Relaxed structures: Pm-3m FeRh(111) on P6/mmm ZrB2(0001)

4 cells of FeRh(111) on 7 of ZrB2(0001), with [1-10] along [5-4-10]; the film is strained by −0.8% and −0.8% in the plane and +0.9% along its normal. The learned potential PET-MAD placed the film on the substrate, for up to three pairs of terminations. DFT then relaxed up to 6 Å on each side of the interface, with the rest of the substrate held and the rest of the film rigid, and the same atoms of each slab alone.

The interface (56 B, 28 Fe, 28 Rh and 28 Zr atoms), relaxed in r2SCAN+rVV10:
140
Lattice="-1.5823 8.2218 0 -6.3291 -5.4812 0 0 0 40.32" pbc="T T F"
B -6.327 -3.656 7.328
B -6.33 -1.83 7.329
B -3.165 -1.83 7.329
B -4.745 -0.916 7.328
B -1.58 -0.916 7.328
B -4.747 0.911 7.329
B -1.583 0.911 7.329
B -6.327 1.825 7.328
B -3.162 1.825 7.328
B -6.33 3.652 7.329
B -3.165 3.652 7.329
B -4.745 4.565 7.328
B -1.58 4.566 7.328
B -1.583 6.392 7.329
Zr -4.747 -2.743 8.963
Zr -6.33 -0.002 8.963
Zr -3.165 -0.002 8.963
Zr -4.747 2.739 8.963
Zr -1.583 2.739 8.963
Zr -3.165 5.479 8.963
Zr -1.583 8.22 8.963
B -6.329 -3.655 10.751
B -6.329 -1.828 10.75
B -3.165 -1.828 10.75
B -4.747 -0.915 10.751
B -1.582 -0.915 10.751
B -4.747 0.913 10.75
B -1.582 0.913 10.75
B -6.329 1.826 10.751
B -3.165 1.826 10.751
B -6.329 3.653 10.75
B -3.165 3.653 10.75
B -4.747 4.566 10.751
B -1.582 4.566 10.751
B -1.582 6.394 10.75
Zr -4.747 -2.741 12.515
Zr -6.329 0 12.515
Zr -3.165 0 12.515
Zr 0 0 12.515
Zr -4.747 2.741 12.515
Zr -1.582 2.741 12.515
Zr -3.165 5.481 12.515
B -6.329 -3.654 14.289
B -6.329 -1.827 14.289
B -3.165 -1.827 14.289
B -4.747 -0.914 14.289
B -1.582 -0.913 14.289
B -4.747 0.913 14.289
B -1.582 0.913 14.289
B -6.329 1.827 14.289
B -3.165 1.827 14.289
B -6.329 3.654 14.289
B -3.165 3.654 14.289
B -4.747 4.568 14.289
B -1.582 4.568 14.289
B -1.582 6.395 14.289
Zr -4.746 -2.741 16.06
Zr -6.328 0.006 16.06
Zr -3.166 -0.002 16.057
Zr -7.908 2.736 16.058
Zr -4.753 2.737 16.059
Zr -1.582 2.743 16.05
Zr -3.164 5.482 16.059
B -6.311 -3.657 17.825
B -6.324 -1.803 17.829
B -3.164 -1.83 17.833
B -4.754 -0.903 17.839
B -1.565 -0.918 17.84
B -4.758 0.908 17.85
B -1.565 0.899 17.818
B -3.177 1.812 17.821
B -3.187 3.651 17.821
B -4.756 4.556 17.839
B -1.588 4.588 17.83
B -6.33 1.823 17.87
B -6.321 3.652 17.854
B -1.58 6.405 17.857
Zr -1.588 2.739 19.422
Zr -3.129 -0.018 19.541
Zr -6.294 -5.444 19.635
Zr -4.751 -2.702 19.56
Zr -4.737 2.7 19.621
Zr -3.194 5.462 19.567
Zr -6.372 0.006 19.66
Rh -4.579 0.024 21.704
Rh -5.451 4.166 21.703
Rh -2.268 6.764 21.706
Rh -1.4 2.737 21.809
Fe -6.211 1.837 22.235
Fe -2.191 0.439 22.305
Fe -3.063 4.503 22.321
Fe -5.396 -2.226 22.355
Rh -6.171 -4.566 23.3
Rh -3.023 -1.828 23.316
Rh -7.003 -0.437 23.297
Rh -3.828 2.252 23.292
Fe -4.618 -0.006 24.172
Fe -1.453 2.738 24.215
Fe -5.394 4.101 24.169
Fe -2.235 6.859 24.168
Rh -5.405 -2.287 25.025
Rh -2.236 0.454 25.018
Rh -6.192 1.825 25
Rh -3.03 4.564 25.02
Fe -6.19 -4.577 25.857
Fe -3.029 -1.832 25.858
Fe -6.984 -0.453 25.857
Fe -3.826 2.279 25.854
Rh -4.61 -0.003 26.751
Rh -1.446 2.739 26.761
Rh -5.4 4.109 26.753
Rh -2.238 6.852 26.752
Fe -5.401 -2.285 27.607
Fe -2.236 0.456 27.607
Fe -6.192 1.826 27.607
Fe -3.027 4.567 27.607
Rh -6.192 -4.569 28.476
Rh -3.027 -1.828 28.476
Rh -6.983 -0.458 28.476
Rh -3.818 2.283 28.476
Fe -4.609 -0.001 29.345
Fe -1.445 2.74 29.345
Fe -5.401 4.11 29.345
Fe -2.236 6.851 29.345
Rh -5.401 -2.285 30.215
Rh -2.236 0.456 30.215
Rh -6.192 1.826 30.215
Rh -3.027 4.567 30.215
Fe -6.192 -4.569 31.084
Fe -3.027 -1.828 31.084
Fe -6.983 -0.458 31.084
Fe -3.818 2.283 31.084
Rh -4.609 -0.001 31.953
Rh -1.445 2.74 31.953
Rh -5.401 4.11 31.953
Rh -2.236 6.851 31.953
Fe -5.401 -2.285 32.822
Fe -2.236 0.456 32.822
Fe -6.192 1.826 32.822
Fe -3.027 4.567 32.822

The strained slab of Pm-3m FeRh(111) alone (28 Fe and 28 Rh atoms), relaxed in r2SCAN+rVV10:
56
Lattice="-1.5823 8.2218 0 -6.3291 -5.4812 0 0 0 25.6" pbc="T T F"
Rh -4.602 -0.005 7.339
Rh -1.438 2.736 7.339
Rh -5.393 4.106 7.339
Rh -2.229 6.847 7.339
Fe -5.392 -2.284 8.046
Fe -2.227 0.457 8.046
Fe -6.183 1.827 8.046
Fe -3.018 4.568 8.046
Rh -6.183 -4.569 8.918
Rh -3.019 -1.828 8.918
Rh -6.974 -0.458 8.918
Rh -3.81 2.282 8.918
Fe -4.6 0 9.754
Fe -1.436 2.741 9.754
Fe -5.391 4.111 9.754
Fe -2.227 6.852 9.754
Rh -5.392 -2.285 10.654
Rh -2.228 0.456 10.654
Rh -6.183 1.826 10.654
Rh -3.019 4.567 10.654
Fe -6.183 -4.568 11.497
Fe -3.018 -1.828 11.497
Fe -6.974 -0.457 11.497
Fe -3.81 2.283 11.497
Rh -4.6 0.001 12.373
Rh -1.436 2.742 12.373
Rh -5.391 4.112 12.373
Rh -2.227 6.853 12.373
Fe -5.392 -2.285 13.235
Fe -2.228 0.455 13.235
Fe -6.183 1.826 13.235
Fe -3.019 4.566 13.235
Rh -6.183 -4.569 14.104
Rh -3.019 -1.828 14.104
Rh -6.974 -0.458 14.104
Rh -3.81 2.282 14.104
Fe -4.601 -0.001 14.973
Fe -1.437 2.739 14.973
Fe -5.392 4.109 14.973
Fe -2.228 6.85 14.973
Rh -5.392 -2.285 15.842
Rh -2.228 0.455 15.842
Rh -6.183 1.826 15.842
Rh -3.019 4.566 15.842
Fe -6.183 -4.569 16.711
Fe -3.019 -1.828 16.711
Fe -6.974 -0.458 16.711
Fe -3.81 2.282 16.711
Rh -4.601 -0.001 17.581
Rh -1.437 2.739 17.581
Rh -5.392 4.109 17.581
Rh -2.228 6.85 17.581
Fe -5.392 -2.285 18.45
Fe -2.228 0.455 18.45
Fe -6.183 1.826 18.45
Fe -3.019 4.566 18.45

The interface (56 B, 28 Fe, 28 Rh and 28 Zr atoms), relaxed in r2SCAN+rVV10:
140
Lattice="-1.5823 8.2218 0 -6.3291 -5.4812 0 0 0 38.4" pbc="T T F"
Zr -4.75 -2.74 6.571
Zr -6.332 0 6.571
Zr -3.167 0 6.571
Zr -0.003 0 6.571
Zr -4.75 2.741 6.571
Zr -1.585 2.741 6.571
Zr -3.167 5.482 6.571
B -6.331 -3.657 8.275
B -6.331 -1.829 8.276
B -3.166 -1.829 8.276
B -4.749 -0.916 8.275
B -1.584 -0.916 8.275
B -4.748 0.912 8.276
B -1.584 0.912 8.276
B -6.331 1.824 8.275
B -3.167 1.824 8.275
B -6.331 3.652 8.276
B -3.166 3.652 8.276
B -4.749 4.565 8.275
B -1.584 4.565 8.275
B -1.584 6.393 8.276
Zr -4.748 -2.742 10.085
Zr -6.331 -0.001 10.085
Zr -3.166 -0.001 10.085
Zr -0.002 -0.001 10.085
Zr -4.748 2.74 10.085
Zr -1.584 2.74 10.085
Zr -3.166 5.48 10.085
B -6.329 -3.654 11.841
B -6.329 -1.827 11.841
B -3.165 -1.827 11.841
B -4.747 -0.914 11.841
B -1.582 -0.913 11.841
B -4.747 0.913 11.841
B -1.582 0.913 11.841
B -6.329 1.827 11.841
B -3.165 1.827 11.841
B -6.329 3.654 11.841
B -3.165 3.654 11.841
B -4.747 4.568 11.841
B -1.582 4.568 11.841
B -1.582 6.395 11.841
Zr -4.747 -2.741 13.614
Zr -6.329 0 13.614
Zr -3.165 0 13.614
Zr 0 0 13.614
Zr -4.747 2.741 13.614
Zr -1.582 2.741 13.614
Zr -3.165 5.481 13.614
B -6.33 -3.658 15.374
B -6.329 -1.827 15.379
B -3.165 -1.825 15.375
B -4.743 -0.913 15.374
B -1.582 -0.914 15.387
B -4.744 0.917 15.382
B -1.581 0.914 15.373
B -6.33 1.826 15.379
B -3.165 1.826 15.379
B -6.328 3.652 15.382
B -3.168 3.655 15.382
B -4.749 4.567 15.379
B -1.584 4.569 15.374
B -1.584 6.395 15.374
Zr -4.746 -2.744 17.136
Zr -6.324 0.006 17.13
Zr -1.588 2.742 17.129
Zr -3.166 0.004 17.158
Zr -7.908 2.74 17.156
Zr -4.748 2.742 17.153
Zr -3.169 5.474 17.152
B -6.304 -3.626 18.821
B -3.139 -1.838 18.79
B -4.785 -0.9 18.831
B -1.597 0.898 18.793
B -1.573 4.532 18.815
B -1.589 6.414 18.791
B -6.335 -1.825 18.85
B -6.325 1.8 18.945
B -4.77 4.578 18.945
B -1.583 -0.915 18.987
B -4.736 0.906 18.965
B -3.138 1.846 18.952
B -6.341 3.649 18.976
B -3.163 3.663 18.964
Fe -4.737 2.735 20.267
Fe -3.865 -1.421 20.593
Fe -0.846 1.338 20.598
Fe -1.553 5.556 20.592
Rh -4.713 -3.682 21.266
Rh -5.502 0.476 21.259
Rh -2.39 3.191 21.263
Rh -1.562 -0.917 21.428
Fe -6.314 -1.836 22.035
Fe -7.091 2.27 22.049
Fe -3.145 0.919 22.056
Fe -3.948 5.016 22.056
Rh -4.73 2.734 22.983
Rh -3.96 -1.368 23.083
Rh -0.758 1.367 23.089
Rh -1.571 5.453 23.083
Fe -4.724 -3.662 23.839
Fe -5.528 0.457 23.836
Fe -2.362 3.18 23.839
Fe -1.568 -0.922 23.908
Rh -6.315 -1.835 24.735
Rh -3.156 0.912 24.725
Rh -7.095 2.278 24.722
Rh -3.946 5.009 24.724
Fe -3.943 -1.378 25.623
Fe -0.775 1.368 25.628
Fe -4.731 2.735 25.591
Fe -1.565 5.473 25.623
Rh -4.731 -3.66 26.46
Rh -1.567 -0.919 26.46
Rh -5.522 0.451 26.46
Rh -2.358 3.192 26.46
Fe -6.313 -1.833 27.329
Fe -3.149 0.908 27.329
Fe -7.105 2.278 27.329
Fe -3.94 5.019 27.329
Rh -3.94 -1.376 28.198
Rh -0.775 1.365 28.198
Rh -4.731 2.735 28.198
Rh -1.567 5.476 28.198
Fe -4.731 -3.66 29.067
Fe -1.567 -0.919 29.067
Fe -5.522 0.451 29.067
Fe -2.358 3.192 29.067
Rh -6.313 -1.833 29.937
Rh -3.149 0.908 29.937
Rh -7.105 2.278 29.937
Rh -3.94 5.019 29.937
Fe -3.94 -1.376 30.806
Fe -0.775 1.365 30.806
Fe -4.731 2.735 30.806
Fe -1.567 5.476 30.806
Rh -4.731 -3.66 31.675
Rh -1.567 -0.919 31.675
Rh -5.522 0.451 31.675
Rh -2.358 3.192 31.675

The strained slab of Pm-3m FeRh(111) alone (28 Fe and 28 Rh atoms), relaxed in r2SCAN+rVV10:
56
Lattice="-1.5823 8.2218 0 -6.3291 -5.4812 0 0 0 25.6" pbc="T T F"
Fe -3.939 -1.36 7.357
Fe -0.774 1.38 7.357
Fe -4.73 2.75 7.357
Fe -1.566 5.491 7.357
Rh -4.728 -3.637 8.156
Rh -1.563 -0.897 8.156
Rh -5.519 0.474 8.156
Rh -2.354 3.214 8.156
Fe -6.312 -1.815 8.725
Fe -3.147 0.925 8.725
Fe -7.103 2.296 8.725
Fe -3.938 5.036 8.725
Rh -3.937 -1.354 9.822
Rh -0.772 1.386 9.822
Rh -4.728 2.756 9.822
Rh -1.563 5.497 9.822
Fe -4.731 -3.646 10.644
Fe -1.566 -0.905 10.644
Fe -5.522 0.465 10.644
Fe -2.357 3.206 10.644
Rh -6.312 -1.815 11.502
Rh -3.147 0.926 11.502
Rh -7.103 2.296 11.502
Rh -3.938 5.036 11.502
Fe -3.94 -1.364 12.393
Fe -0.776 1.376 12.393
Fe -4.732 2.746 12.393
Fe -1.567 5.487 12.393
Rh -4.732 -3.648 13.235
Rh -1.567 -0.908 13.235
Rh -5.523 0.463 13.235
Rh -2.358 3.203 13.235
Fe -6.314 -1.821 14.104
Fe -3.149 0.919 14.104
Fe -7.105 2.29 14.104
Fe -3.94 5.03 14.104
Rh -3.94 -1.364 14.973
Rh -0.776 1.376 14.973
Rh -4.732 2.746 14.973
Rh -1.567 5.487 14.973
Fe -4.732 -3.648 15.842
Fe -1.567 -0.908 15.842
Fe -5.523 0.463 15.842
Fe -2.358 3.203 15.842
Rh -6.314 -1.821 16.711
Rh -3.149 0.919 16.711
Rh -7.105 2.29 16.711
Rh -3.94 5.03 16.711
Fe -3.94 -1.364 17.581
Fe -0.776 1.376 17.581
Fe -4.732 2.746 17.581
Fe -1.567 5.487 17.581
Rh -4.732 -3.648 18.45
Rh -1.567 -0.908 18.45
Rh -5.523 0.463 18.45
Rh -2.358 3.203 18.45
